Relaxed structures from a DFT study of Co on Si's site in SiC (P63mc)

They can include metastable forms and reference structures, such as a clean host or a free molecule. Learned potentials proposed many of the starting structures, and made any amorphous part.

A periodic cell (C92CoSi91, charge -2, atomic moments summing to 2.5 μB), relaxed in r2SCAN:
184
Lattice="1.5389 7.9964 10.0772 10.7724 7.9964 0 -9.2335 10.6619 0" pbc="T T T"
Si -1.545 2.665 0.029
Si 1.543 2.667 0.03
Si -3.081 5.325 0.006
Si -0.001 5.318 0.009
Si 3.08 5.327 0.006
Si 6.157 5.331 0.006
Si -4.62 7.997 0.005
Si -1.539 7.989 0.006
Si 1.539 7.991 0.006
Si 4.619 7.997 0.005
Si 7.702 7.996 0.009
Si -6.165 10.667 0.01
Si -3.08 10.661 0.004
Si -0.001 10.659 0.002
Si 3.075 10.662 0.003
Si 6.157 10.663 0.005
Si -4.62 13.33 0.008
Si -1.539 13.326 0.003
Si 1.542 13.328 0.001
Si 4.619 13.325 0.005
Si 0.004 15.989 0.005
Si 3.076 15.992 0.006
Si 1.538 18.648 0.029
C 1.634 2.72 1.854
C -0.001 5.33 1.893
C 3.088 5.349 1.893
C -4.619 8.001 1.893
C -1.54 7.995 1.894
C 1.538 7.996 1.893
C 4.619 8 1.893
C 7.695 7.994 1.893
C -6.158 10.662 1.893
C -3.079 10.656 1.893
C -0.003 10.657 1.891
C 3.07 10.658 1.892
C 6.135 10.658 1.892
C 9.137 10.716 1.853
C -4.596 13.323 1.894
C -1.537 13.316 1.892
C 1.54 13.321 1.891
C 4.619 13.32 1.893
C 7.685 13.345 1.892
C -3.076 15.991 1.893
C -0.011 15.971 1.892
C 3.09 15.974 1.893
C 1.537 18.545 1.854
Si -1.546 4.418 2.512
Si 1.546 4.419 2.513
Si -3.083 7.109 2.523
Si 0 7.097 2.523
Si 3.082 7.109 2.523
Si 6.164 7.11 2.52
Si -4.628 9.778 2.522
Si -1.542 9.77 2.524
Si 1.535 9.771 2.524
Si 4.613 9.775 2.522
Si 7.711 9.787 2.511
Co 10.771 9.771 2.527
Si -3.075 12.435 2.522
Si 0.001 12.435 2.52
Si 3.078 12.436 2.519
Si 6.159 12.433 2.518
Si -6.173 12.455 2.512
Si -4.617 15.101 2.519
Si -1.538 15.096 2.519
Si 1.539 15.104 2.516
Si 4.617 15.099 2.52
Si 0.022 17.771 2.511
Si 3.053 17.774 2.511
C 1.542 4.44 4.417
C -0.002 7.104 4.419
C 3.08 7.108 4.419
C -4.622 9.773 4.418
C -1.542 9.77 4.418
C 1.537 9.772 4.418
C 4.616 9.773 4.418
C 7.694 9.772 4.415
C -6.156 12.439 4.417
C -3.077 12.435 4.418
C 0.001 12.437 4.415
C 3.078 12.438 4.415
C 6.156 12.436 4.416
C 9.229 12.436 4.416
C -4.615 15.102 4.416
C -1.539 15.1 4.416
C 1.539 15.102 4.414
C 4.616 15.101 4.417
C 7.691 15.104 4.42
C -3.076 17.768 4.417
C 0.001 17.764 4.416
C 3.074 17.765 4.416
C 1.539 20.432 4.541
Si -0.001 5.316 5.034
Si -1.54 7.992 5.043
Si 1.538 7.992 5.042
Si 4.62 7.995 5.042
Si 9.256 10.646 5.04
Si -3.083 10.659 5.04
Si -0.002 10.66 5.043
Si 3.078 10.66 5.043
Si 6.164 10.657 5.038
Si -4.624 13.323 5.037
Si -1.54 13.326 5.04
Si 1.539 13.328 5.041
Si 4.619 13.326 5.04
Si 7.699 13.32 5.039
Si -6.16 15.986 5.037
Si -3.078 15.991 5.039
Si 0.001 15.997 5.038
Si 3.075 15.998 5.038
Si 6.152 15.993 5.041
Si -1.529 18.661 5.035
Si 1.537 18.682 5.041
Si 4.604 18.662 5.034
Si 3.054 21.308 5.04
C 1.538 7.991 6.929
C -3.082 10.659 6.926
C -0.002 10.658 6.928
C 3.077 10.66 6.929
C 6.155 10.661 6.928
C -4.613 13.327 6.93
C -1.539 13.327 6.926
C 1.539 13.324 6.929
C 4.615 13.329 6.927
C 7.691 13.327 6.932
C 10.77 13.321 6.926
C -6.149 15.991 6.927
C -3.075 15.993 6.93
C 0.001 15.988 6.932
C 3.077 15.989 6.932
C 6.152 15.993 6.931
C 9.231 15.988 6.931
C 1.539 18.642 6.948
C -4.616 18.658 6.931
C -1.537 18.658 6.931
C 4.614 18.658 6.93
C -0.012 21.328 6.947
C 3.092 21.329 6.947
Si 0 8.88 7.569
Si 3.076 8.883 7.569
Si -1.544 11.55 7.559
Si 1.538 11.546 7.57
Si 7.695 11.548 7.568
Si 4.62 11.551 7.56
Si -3.077 14.216 7.561
Si 0 14.213 7.563
Si 3.076 14.214 7.564
Si 6.155 14.215 7.563
Si 9.235 14.209 7.563
Si -7.695 16.87 7.559
Si -4.616 16.881 7.563
Si -1.536 16.882 7.561
Si 1.538 16.879 7.568
Si 4.612 16.883 7.561
Si 7.694 16.879 7.563
Si -3.075 19.546 7.562
Si 0.005 19.547 7.562
Si 3.072 19.548 7.561
Si 6.151 19.546 7.559
Si 1.539 22.204 7.561
Si 4.619 22.211 7.567
C -1.55 11.553 9.437
C 4.625 11.555 9.439
C 3.078 24.863 9.438
C 3.075 8.884 9.454
C 1.537 11.546 9.454
C -3.078 14.218 9.455
C -0.001 14.211 9.457
C 3.077 14.213 9.458
C 6.157 14.218 9.457
C 9.235 14.212 9.457
C -4.617 16.883 9.457
C -1.538 16.879 9.458
C 1.538 16.874 9.464
C 4.616 16.881 9.457
C 7.696 16.88 9.456
C 10.772 16.878 9.454
C -3.079 19.547 9.457
C -0.002 19.543 9.461
C 3.077 19.545 9.46
C 6.152 19.545 9.454
C -1.54 22.213 9.462
C 1.539 22.207 9.459
C 4.625 22.21 9.461

A periodic cell (C92CoSi91, atomic moments summing to 0.9 μB), relaxed in r2SCAN:
184
Lattice="1.5389 7.9964 10.0772 10.7724 7.9964 0 -9.2335 10.6619 0" pbc="T T T"
Si 1.525 2.659 0.015
Si -0.001 5.326 0.002
Si 3.075 5.331 0.004
Si -4.619 7.996 0
Si -6.161 10.664 0.003
Si -4.618 13.325 0.004
Si 4.617 13.328 0
C 1.589 2.696 1.918
C 0.004 5.328 1.89
C 3.082 5.34 1.89
C -4.617 7.994 1.887
C -1.54 7.994 1.886
C 1.536 7.997 1.887
C 4.61 7.997 1.887
C 7.673 7.984 1.881
C 9.188 10.638 1.863
C -6.157 10.667 1.891
C -3.079 10.66 1.887
C -0.003 10.661 1.885
C 3.073 10.662 1.887
C 6.143 10.66 1.886
C -4.606 13.326 1.892
C -1.538 13.324 1.886
C 1.539 13.329 1.886
C 4.616 13.329 1.888
C 7.699 13.317 1.886
C -3.082 15.989 1.886
C -0.01 15.984 1.886
C 3.071 16.002 1.887
C 1.492 18.627 1.863
Si -1.523 4.426 2.522
Si 1.546 4.451 2.537
Si -3.077 7.103 2.518
Si -0.001 7.106 2.518
Si 3.076 7.112 2.519
Si 6.143 7.102 2.518
Si -4.618 9.772 2.519
Si -1.541 9.771 2.517
Si 1.535 9.774 2.517
Si 4.61 9.772 2.519
Si 7.681 9.753 2.516
Co 10.779 9.774 2.498
Si -6.143 12.441 2.539
Si -3.073 12.437 2.519
Si 0 12.438 2.516
Si 3.076 12.439 2.518
Si 6.156 12.434 2.519
Si -4.617 15.103 2.52
Si -1.545 15.099 2.518
Si 1.533 15.107 2.518
Si 4.614 15.107 2.519
Si -0.026 17.767 2.515
Si 3.07 17.791 2.523
C 1.548 4.456 4.425
C -0.002 7.108 4.412
C 3.078 7.113 4.414
C -4.618 9.773 4.413
C -1.54 9.772 4.411
C 1.537 9.774 4.411
C 4.614 9.774 4.413
C 7.691 9.77 4.409
C -6.14 12.441 4.425
C -3.073 12.438 4.414
C 0.001 12.439 4.411
C 3.077 12.439 4.413
C 6.155 12.438 4.412
C 9.233 12.441 4.411
C -4.616 15.105 4.416
C -1.54 15.103 4.413
C 1.538 15.105 4.412
C 4.615 15.104 4.412
C 7.692 15.104 4.41
C -3.081 17.769 4.414
C -0.005 17.769 4.409
C 3.08 17.77 4.412
C 1.572 20.456 4.431
Si 0.001 5.332 5.039
Si -1.542 7.995 5.035
Si 1.538 7.998 5.036
Si 4.615 7.999 5.039
Si -3.078 10.661 5.036
Si -0.001 10.662 5.035
Si 3.076 10.662 5.038
Si 6.155 10.661 5.036
Si 9.234 10.664 5.016
Si -4.608 13.328 5.043
Si -1.537 13.327 5.037
Si 1.538 13.328 5.036
Si 4.616 13.326 5.037
Si 7.693 13.327 5.035
Si -6.15 16 5.042
Si -3.078 15.993 5.038
Si -0.002 15.994 5.036
Si 3.077 15.993 5.035
Si 6.154 15.992 5.036
Si -1.541 18.658 5.037
Si 1.54 18.659 5.016
Si 4.618 18.66 5.041
Si 3.099 21.337 5.037
C 1.537 7.996 6.924
C -3.08 10.661 6.924
C -0.002 10.662 6.923
C 3.076 10.662 6.927
C 6.154 10.661 6.926
C -4.612 13.329 6.93
C -1.537 13.328 6.926
C 1.539 13.327 6.926
C 4.615 13.326 6.927
C 7.693 13.326 6.923
C 10.771 13.327 6.925
C -6.152 15.997 6.929
C -3.078 15.994 6.928
C -0.001 15.993 6.925
C 3.077 15.993 6.924
C 6.153 15.992 6.925
C 9.228 15.99 6.921
C -4.617 18.66 6.928
C -1.54 18.658 6.926
C 1.538 18.664 6.916
C 4.616 18.659 6.927
C 0.002 21.322 6.917
C 3.086 21.329 6.931
Si -0.007 8.882 7.547
Si 3.075 8.886 7.558
Si -1.541 11.55 7.552
Si 1.538 11.55 7.557
Si 4.614 11.549 7.559
Si 7.693 11.55 7.553
Si -3.075 14.216 7.559
Si 0.001 14.216 7.557
Si 3.077 14.216 7.558
Si 6.154 14.214 7.557
Si 9.231 14.214 7.555
Si -7.696 16.881 7.554
Si -4.616 16.884 7.56
Si -1.539 16.882 7.557
Si 1.538 16.882 7.552
Si 4.615 16.881 7.557
Si 7.691 16.88 7.555
Si -3.079 19.547 7.559
Si -0.001 19.548 7.552
Si 6.155 19.547 7.558
Si 3.078 19.551 7.553
Si 1.541 22.211 7.553
Si 4.622 22.217 7.561
C -1.545 11.55 9.446
C 9.23 14.213 9.449
C 1.537 16.882 9.448
C 7.689 16.88 9.449
C 10.758 16.874 9.435
C -0.003 19.546 9.448
C 3.075 19.548 9.45
C 1.537 22.21 9.449
C 3.074 24.874 9.447
C 3.07 8.884 9.455
C 1.533 11.546 9.453
C 4.611 11.548 9.46
C -3.077 14.216 9.454
C 0 14.213 9.452
C 3.075 14.213 9.453
C 6.153 14.214 9.451
C -4.618 16.884 9.455
C -1.541 16.88 9.452
C 4.613 16.881 9.451
C -3.082 19.546 9.454
C 6.153 19.548 9.452
C -1.541 22.21 9.45
C 4.619 22.215 9.455
Si -0.005 10.645 10.062
Si -1.538 13.323 10.075
Si 7.691 13.325 10.075
Si -0.002 15.991 10.074
Si 3.075 15.992 10.075
Si 6.151 15.992 10.076
Si 9.224 15.988 10.072
Si 12.293 15.997 10.064
Si -1.542 18.657 10.076
Si 1.537 18.658 10.073
Si 4.613 18.658 10.075
Si 7.69 18.657 10.076
Si -0.001 21.322 10.074
Si 3.078 21.325 10.074
Si 1.535 23.987 10.075
Si 4.614 23.993 10.076

A periodic cell (C48CoSi47, net moment 1 μB), relaxed in HSE06:
96
Lattice="0 0 10.0772 9.2335 5.3309 0 0 10.6619 0" pbc="T T T"
Si 1.532 2.663 0.02
Si -0.001 5.33 0.001
Si 3.076 5.334 0.004
Si 3.075 10.662 0.002
Si 4.617 13.324 0.004
C 1.597 2.705 1.919
C 0.005 5.328 1.89
C 3.078 5.347 1.89
C 6.136 5.318 1.882
C 1.529 8.009 1.887
C 4.606 8 1.885
C 7.644 7.972 1.87
C 6.16 10.646 1.887
C 3.076 10.667 1.89
C 4.627 13.318 1.89
C 7.688 13.313 1.886
C 9.181 15.955 1.869
Co 0.015 1.78 2.49
Si 4.605 4.436 2.519
Si 7.667 4.43 2.515
Si 1.548 4.455 2.535
Si 3.073 7.117 2.52
Si 6.135 7.087 2.516
Si 1.531 9.792 2.522
Si 4.614 9.77 2.518
Si 7.71 9.76 2.524
Si 3.09 12.442 2.535
Si 6.16 12.427 2.52
Si 9.228 12.439 2.517
C 0.028 1.794 4.433
C 4.615 4.441 4.414
C 1.547 4.457 4.424
C 0 7.109 4.413
C 3.078 7.112 4.413
C 6.151 7.105 4.409
C 1.542 9.772 4.412
C 4.617 9.773 4.413
C 7.696 9.777 4.413
C 3.093 12.439 4.425
C 6.159 12.437 4.414
C 7.689 15.1 4.408
Si 1.562 2.68 5.035
Si 0.004 5.334 5.041
Si 3.084 5.337 5.044
Si 6.154 5.329 5.035
Si 1.54 7.996 5.037
Si 4.617 7.997 5.038
Si 7.691 8.001 5.016
Si 0.001 10.656 5.014
Si 3.081 10.663 5.041
Si 6.156 10.662 5.037
Si 4.625 13.329 5.043
Si 7.695 13.326 5.037
C 0.003 0.007 6.912
C 1.544 2.668 6.932
C 4.619 2.666 6.931
C 0.001 5.33 6.928
C 3.081 5.333 6.932
C 6.155 5.33 6.921
C 1.539 7.996 6.925
C 4.617 7.998 6.926
C 7.703 7.995 6.914
C 3.077 10.662 6.928
C 6.155 10.661 6.925
C 7.695 13.325 6.926
Si 7.694 6.218 7.543
Si 0.001 8.887 7.548
Si 6.16 8.883 7.549
Si 1.54 0.891 7.56
Si 0.004 3.554 7.56
Si 3.082 3.556 7.565
Si 1.54 6.22 7.56
Si 4.62 6.221 7.557
Si 3.078 8.886 7.558
Si 4.617 11.55 7.56
Si 7.696 11.548 7.558
Si 6.158 14.216 7.557
C 7.685 6.213 9.434
C 6.155 8.883 9.446
C 9.232 14.214 9.443
C 1.535 0.89 9.459
C 0 3.551 9.458
C 3.077 3.554 9.463
C 1.538 6.22 9.455
C 4.615 6.221 9.451
C 3.077 8.886 9.452
C 4.617 11.549 9.455
C 7.695 11.548 9.452
C 6.156 14.212 9.451
Si 6.149 5.326 10.071
Si 9.218 5.333 10.063
Si 1.536 7.999 10.075
Si 4.615 7.996 10.075
Si 7.693 7.981 10.061
Si 6.156 10.658 10.075
Si 7.693 13.325 10.076

A periodic cell (C48CoSi47, charge -1, net moment 2 μB), relaxed in HSE06:
96
Lattice="0 0 10.0772 9.2335 5.3309 0 0 10.6619 0" pbc="T T T"
Si 1.546 2.674 0.014
Si 4.617 2.668 0.002
Si -0.001 5.325 0.001
Si 3.081 5.332 0.002
Si 6.156 5.331 -0.001
Si 1.534 7.998 0.002
Si 4.616 8.001 0.001
Si 3.07 10.665 0.003
Si 6.152 10.657 0
Si 7.696 13.325 0.003
C 7.63 7.992 1.834
C 1.618 2.726 1.855
C 0.004 5.331 1.888
C 6.142 5.321 1.886
C 3.083 5.354 1.889
C 1.53 8.008 1.89
C 4.606 8 1.889
C 6.158 10.649 1.889
C 3.073 10.669 1.89
C 4.632 13.321 1.889
C 7.687 13.312 1.89
C 9.186 15.932 1.851
Co 0.011 1.784 2.522
Si 3.069 1.796 2.515
Si 1.551 4.436 2.514
Si 4.608 4.439 2.515
Si 7.683 4.435 2.519
Si 3.073 7.119 2.518
Si 6.153 7.098 2.514
Si 7.71 9.748 2.516
Si 1.52 9.797 2.523
Si 4.61 9.773 2.516
Si 6.158 12.426 2.518
Si 9.228 12.436 2.517
C 3.083 1.78 4.415
C 1.544 4.445 4.414
C 4.617 4.442 4.411
C -0.001 7.106 4.413
C 3.077 7.11 4.413
C 6.156 7.107 4.412
C 1.535 9.774 4.417
C 4.614 9.773 4.413
C 7.697 9.765 4.412
C 6.157 12.433 4.413
C 7.693 15.099 4.416
C 0.013 1.772 4.52
Si 1.531 2.659 5.044
Si 0.005 5.324 5.032
Si 3.078 5.33 5.035
Si 6.159 5.331 5.033
Si 9.231 5.349 5.045
Si 1.538 7.999 5.034
Si 4.62 7.995 5.033
Si 7.715 7.979 5.041
Si 3.074 10.668 5.034
Si 6.16 10.655 5.032
Si 4.617 13.326 5.035
Si 7.695 13.326 5.035
C 1.556 2.674 6.942
C 0 5.33 6.923
C 3.082 5.335 6.924
C 6.157 5.331 6.923
C 1.54 7.992 6.924
C 4.614 7.997 6.922
C 7.686 8.003 6.937
C 0.002 10.645 6.94
C 3.076 10.661 6.925
C 6.154 10.663 6.922
C 4.622 13.327 6.923
C 7.693 13.323 6.925
Si 1.537 0.893 7.561
Si 0.006 3.551 7.558
Si 3.088 3.559 7.561
Si 1.54 6.217 7.558
Si 4.62 6.221 7.557
Si 7.7 6.219 7.552
Si 0.001 8.877 7.56
Si 3.077 8.886 7.558
Si 6.152 8.888 7.556
Si 7.695 11.547 7.557
Si 4.615 11.551 7.557
Si 6.158 14.216 7.557
C 0.002 3.556 9.448
C 3.093 3.563 9.443
C 7.687 6.216 9.438
C -0.001 8.875 9.446
C 6.146 8.89 9.441
C 1.538 0.892 9.454
C 1.54 6.219 9.454
C 4.619 6.224 9.452
C 3.075 8.885 9.453
C 7.692 11.548 9.453
C 4.616 11.552 9.454
C 6.16 14.215 9.452
Si 9.223 5.333 10.072
Si 7.692 7.992 10.062

A periodic cell (C48CoSi47, charge -2, net moment 3 μB), relaxed in HSE06:
96
Lattice="0 0 10.0772 9.2335 5.3309 0 0 10.6619 0" pbc="T T T"
Si 1.552 2.672 0.023
Si 4.62 2.673 0.004
Si -0.001 5.32 0.006
Si 3.086 5.33 0.004
Si 6.166 5.337 0.006
Si 1.534 7.989 0.004
Si 4.614 8.004 0.005
Si 7.681 8.004 0.024
Si 0.001 10.646 0.024
Si 3.068 10.667 0.006
Si 6.147 10.661 0.005
Si 7.699 13.321 0.004
C 1.65 2.729 1.845
C 7.582 8.06 1.845
C 0 10.532 1.845
C 3.092 5.347 1.89
C 6.161 5.334 1.89
C 1.546 7.971 1.89
C 4.593 8.001 1.89
C 3.071 10.664 1.889
C 6.137 10.68 1.891
C 9.231 10.654 1.889
C 4.639 13.332 1.89
C 7.687 13.304 1.89
Si 3.068 1.798 2.504
Si 1.552 4.422 2.504
Si 4.623 4.446 2.511
Si 3.076 7.107 2.513
Si 6.163 7.13 2.505
Co 9.232 7.107 2.523
Si 1.514 9.767 2.504
Si 4.606 9.777 2.511
Si 7.677 9.754 2.504
Si 6.154 12.439 2.513
Si 9.231 12.427 2.511
Si 7.717 15.1 2.505
C 3.077 1.78 4.412
C 1.541 4.44 4.412
C 4.619 4.444 4.411
C -0.001 7.104 4.411
C 3.077 7.107 4.411
C 6.155 7.111 4.412
C 1.535 9.77 4.412
C 4.613 9.775 4.411
C 7.69 9.771 4.412
C 6.155 12.439 4.411
C 7.697 15.102 4.412
C -0.001 1.776 4.559
Si 0.001 0.024 5.045
Si 1.517 2.652 5.045
Si 4.612 2.664 5.029
Si 0 5.321 5.027
Si 3.075 5.327 5.029
Si 6.164 5.336 5.026
Si 1.538 7.999 5.029
Si 4.62 7.995 5.028
Si 7.716 7.984 5.045
Si 3.07 10.666 5.027
Si 6.158 10.66 5.029
Si 7.696 13.331 5.029
C 1.555 2.674 6.947
C -0.001 5.327 6.923
C 3.083 5.334 6.92
C 6.159 5.332 6.923
C 1.54 7.99 6.92
C 4.612 7.998 6.919
C 7.678 8.006 6.947
C 0 10.642 6.947
C 3.075 10.662 6.923
C 6.151 10.665 6.92
C 4.622 13.329 6.92
C 7.694 13.322 6.92
Si 1.535 0.891 7.567
Si 0.001 3.548 7.567
Si 3.087 3.558 7.561
Si 1.541 6.214 7.555
Si 4.621 6.222 7.555
Si 7.701 6.223 7.567
Si 0.001 8.874 7.561
Si 3.075 8.885 7.555
Si 6.148 8.89 7.561
Si 7.694 11.546 7.555
Si 4.614 11.554 7.555
Si 6.161 14.217 7.555
C 3.098 3.565 9.437
C 1.542 6.212 9.45
C 4.623 6.225 9.45
C 0.002 8.863 9.437
C 3.072 8.886 9.45
C 6.138 8.897 9.437
C 7.692 11.544 9.45
C 4.613 11.556 9.45
C 6.164 14.218 9.45
C 1.539 0.889 9.456
C 0.001 3.552 9.456
C 7.698 6.221 9.456

A periodic cell (C48CoSi47, charge -3, net moment 2 μB), relaxed in HSE06:
96
Lattice="0 0 10.0772 9.2335 5.3309 0 0 10.6619 0" pbc="T T T"
Si 0 0.021 0.05
Si 4.616 2.671 0.005
Si 0.001 5.318 0.006
Si 3.083 5.327 0.005
Si 6.17 5.339 0.006
Si 1.532 7.995 0.005
Si 4.622 8.005 0.006
Si 7.713 7.986 0.049
Si 3.067 10.669 0.006
Si 6.151 10.656 0.006
Si 7.704 13.327 0.006
Si 1.527 2.658 0.051
C 7.564 8.066 1.847
C 9.229 15.845 1.848
C 1.669 2.74 1.851
C 6.158 5.332 1.891
C 3.092 5.352 1.889
C 1.546 7.971 1.891
C 4.589 8.001 1.891
C 3.072 10.663 1.89
C 6.137 10.68 1.892
C 9.231 10.656 1.89
C 4.643 13.329 1.889
C 7.685 13.302 1.891
Si 3.063 1.803 2.504
Si 1.554 4.416 2.504
Si 4.617 4.443 2.508
Si 3.075 7.108 2.507
Si 6.162 7.133 2.502
Co 9.228 7.105 2.499
Si 7.675 9.747 2.503
Si 1.506 9.77 2.504
Si 4.608 9.774 2.508
Si 6.154 12.436 2.507
Si 9.229 12.431 2.508
Si 7.72 15.098 2.502
C 3.077 1.777 4.412
C 1.539 4.442 4.412
C 4.614 4.441 4.41
C 3.077 7.108 4.411
C 6.153 7.108 4.412
C 1.536 9.771 4.411
C 4.613 9.773 4.411
C 7.691 9.772 4.411
C 6.155 12.438 4.411
C 9.232 12.436 4.411
C 7.693 15.102 4.412
C 0.001 1.777 4.545
Si 0 0.029 5.035
Si 1.515 2.651 5.036
Si 4.611 2.662 5.029
Si 3.072 5.327 5.029
Si 6.161 5.334 5.025
Si 1.537 8.001 5.027
Si 4.622 7.993 5.028
Si 7.72 7.981 5.034
Si 3.069 10.665 5.025
Si 6.159 10.657 5.027
Si 9.232 10.652 5.025
Si 7.694 13.332 5.028
C 1.557 2.675 6.942
C 3.08 5.335 6.92
C 6.154 5.33 6.921
C 1.54 7.991 6.919
C 4.612 7.997 6.92
C 7.679 8.005 6.94
C 0 10.644 6.94
C 3.076 10.661 6.921
C 6.151 10.665 6.919
C 9.232 10.66 6.921
C 4.622 13.326 6.92
C 7.693 13.322 6.921
Si 1.536 0.892 7.569
Si 0.002 3.548 7.569
Si 3.086 3.558 7.566
Si 6.159 3.556 7.559
Si 1.539 6.216 7.558
Si 4.62 6.221 7.559
Si 7.7 6.222 7.567
Si 0.001 8.879 7.565
Si 3.075 8.886 7.559
Si 6.152 8.888 7.565
Si 7.695 11.546 7.559
Si 4.614 11.551 7.558
C 3.095 3.563 9.436
C 7.693 6.218 9.448
C 0.004 8.874 9.435
C 6.148 8.894 9.435
C 0.004 3.56 9.451
C 1.542 6.216 9.451
C 4.623 6.226 9.453
C 3.076 8.886 9.451
C 7.694 11.547 9.452
C 1.546 11.55 9.451
C 4.616 11.555 9.451
C 6.165 14.218 9.453

A periodic cell (C48CoSi47, charge -1, net moment 4 μB), relaxed in HSE06:
96
Lattice="0 0 10.0772 9.2335 5.3309 0 0 10.6619 0" pbc="T T T"
Si 1.545 2.671 0.007
Si 4.615 2.668 0.004
Si 0 5.327 0.001
Si 3.08 5.332 0.004
Si 6.159 5.333 0.003
Si 1.536 7.997 0.004
Si 4.616 8.002 0.001
Si 0.003 10.66 0.012
Si 3.072 10.666 0.003
Si 6.152 10.66 0.001
Si 7.696 13.324 0.004
C 7.62 8.049 1.844
C 1.613 2.723 1.852
C 3.089 5.346 1.891
C 6.158 5.332 1.89
C 1.545 7.986 1.891
C 4.607 7.997 1.888
C 3.079 10.658 1.889
C 6.148 10.671 1.888
C 9.231 10.668 1.888
C 4.625 13.33 1.892
C 7.683 13.31 1.891
C 9.229 15.893 1.865
Si 3.065 1.783 2.51
Si 1.543 4.444 2.512
Si 4.617 4.444 2.517
Si 3.077 7.112 2.517
Si 6.165 7.119 2.512
Co 9.231 7.105 2.516
Si 1.528 9.771 2.512
Si 4.615 9.773 2.514
Si 7.688 9.766 2.508
Si 6.149 12.433 2.517
Si 9.231 12.439 2.515
Si 7.699 15.095 2.519
C 1.54 4.439 4.414
C 4.616 4.441 4.414
C 3.076 7.106 4.413
C 6.155 7.107 4.412
C 1.541 9.765 4.412
C 4.616 9.77 4.411
C 7.692 9.773 4.409
C 3.079 12.438 4.411
C 6.153 12.435 4.413
C 9.231 12.438 4.413
C 7.694 15.099 4.419
C 0.001 1.766 4.508
Si 0.003 0.002 5.042
Si 1.532 2.656 5.042
Si 3.077 5.33 5.035
Si 6.159 5.332 5.034
Si 1.538 7.994 5.036
Si 4.619 7.992 5.032
Si 7.705 7.987 5.034
Si 3.076 10.661 5.03
Si 6.158 10.658 5.033
Si 9.232 10.657 5.03
Si 4.616 13.326 5.035
Si 7.691 13.326 5.036
C 1.55 2.671 6.939
C 0.001 5.33 6.922
C 3.079 5.333 6.924
C 6.158 5.331 6.927
C 1.538 7.993 6.926
C 4.612 7.996 6.922
C 7.686 8 6.93
C 0 10.648 6.937
C 3.077 10.663 6.922
C 6.152 10.664 6.922
C 4.618 13.327 6.924
C 7.693 13.322 6.926
Si 1.537 0.888 7.56
Si 0 3.551 7.556
Si 3.085 3.558 7.562
Si 1.54 6.217 7.559
Si 4.619 6.221 7.557
Si 7.7 6.222 7.561
Si -0.001 8.879 7.562
Si 3.076 8.886 7.557
Si 6.152 8.886 7.553
Si 7.695 11.546 7.556
Si 4.615 11.551 7.558
Si 6.157 14.216 7.559
C 0.005 3.558 9.446
C 3.089 3.562 9.445
C 6.144 8.893 9.436
C 9.232 14.207 9.447
C 1.541 0.892 9.451
C 1.541 6.221 9.454
C 4.619 6.224 9.453
C 7.695 6.219 9.455
C 3.075 8.887 9.452
C 7.694 11.548 9.451
C 4.616 11.553 9.453
C 6.158 14.215 9.454
Si 7.69 8.005 10.073

A periodic cell (C48CoSi47, net moment 1 μB), relaxed in DD-RSH-CAM:
96
Lattice="0 0 10.0772 9.2335 5.3309 0 0 10.6619 0" pbc="T T T"
Si 1.563 2.68 0.007
Si 0.003 5.33 -0.001
Si 1.541 7.996 -0.001
Si 4.614 7.999 0
Si 3.077 10.665 0
Si 7.695 13.323 0.001
C 1.647 2.732 1.848
C 7.568 8.045 1.85
C 0.006 5.327 1.887
C 6.15 5.326 1.887
C 3.089 5.355 1.884
C 1.539 7.995 1.887
C 4.599 8.006 1.887
C 3.075 10.669 1.888
C 6.152 10.662 1.886
C 4.64 13.324 1.884
C 7.691 13.306 1.888
C 9.208 15.863 1.855
Co 0.026 1.79 2.496
Si 3.086 1.799 2.506
Si 1.563 4.441 2.505
Si 4.613 4.441 2.513
Si 0.001 7.103 2.518
Si 3.078 7.112 2.52
Si 6.126 7.098 2.524
Si 1.548 9.771 2.529
Si 4.611 9.778 2.518
Si 7.699 9.786 2.528
Si 6.158 12.435 2.52
Si 7.674 15.08 2.524
C 3.08 1.778 4.409
C 1.542 4.443 4.409
C 4.614 4.44 4.41
C 3.074 7.11 4.414
C 6.144 7.105 4.416
C 1.535 9.771 4.419
C 4.614 9.772 4.413
C 7.692 9.771 4.418
C 6.155 12.433 4.414
C 9.232 12.437 4.413
C 7.687 15.093 4.417
C 9.216 7.096 4.561
Si 1.554 2.674 5.033
Si 0.005 5.329 5.035
Si 3.078 5.332 5.033
Si 6.15 5.326 5.038
Si 1.537 7.993 5.039
Si 4.609 7.997 5.039
Si 7.668 8 5.049
Si 3.078 10.665 5.036
Si 6.153 10.66 5.038
Si 4.618 13.325 5.033
Si 7.692 13.319 5.039
Si 9.224 15.967 5.05
C 1.54 2.666 6.931
C 0.001 5.33 6.924
C 3.08 5.334 6.919
C 6.155 5.329 6.924
C 1.538 7.995 6.927
C 4.614 7.998 6.926
C 7.691 7.998 6.94
C 0 10.655 6.941
C 3.077 10.663 6.925
C 6.153 10.66 6.926
C 4.62 13.326 6.919
C 7.694 13.322 6.927
Si 3.088 3.56 7.55
Si 0.004 3.557 7.561
Si 1.542 6.218 7.556
Si 4.617 6.221 7.555
Si 7.691 6.216 7.557
Si -0.001 8.877 7.557
Si 3.076 8.886 7.557
Si 6.15 8.887 7.556
Si 7.695 11.546 7.556
Si 1.542 11.551 7.562
Si 4.617 11.552 7.556
Si 6.157 14.214 7.554
C 3.095 3.564 9.43
C 4.621 6.226 9.448
C 7.692 6.218 9.45
C 0.002 8.875 9.448
C 6.149 8.891 9.447
C 6.163 14.215 9.449
C 1.542 0.895 9.458
C 0.008 3.555 9.456
C 1.543 6.221 9.451
C 3.078 8.888 9.451
C 7.697 11.548 9.451
C 4.619 11.553 9.451
Si 4.621 2.67 10.074
Si 3.084 5.333 10.074
Si 6.153 5.329 10.075
Si 9.232 5.331 10.06
Si 7.695 7.995 10.055
Si 6.156 10.665 10.076
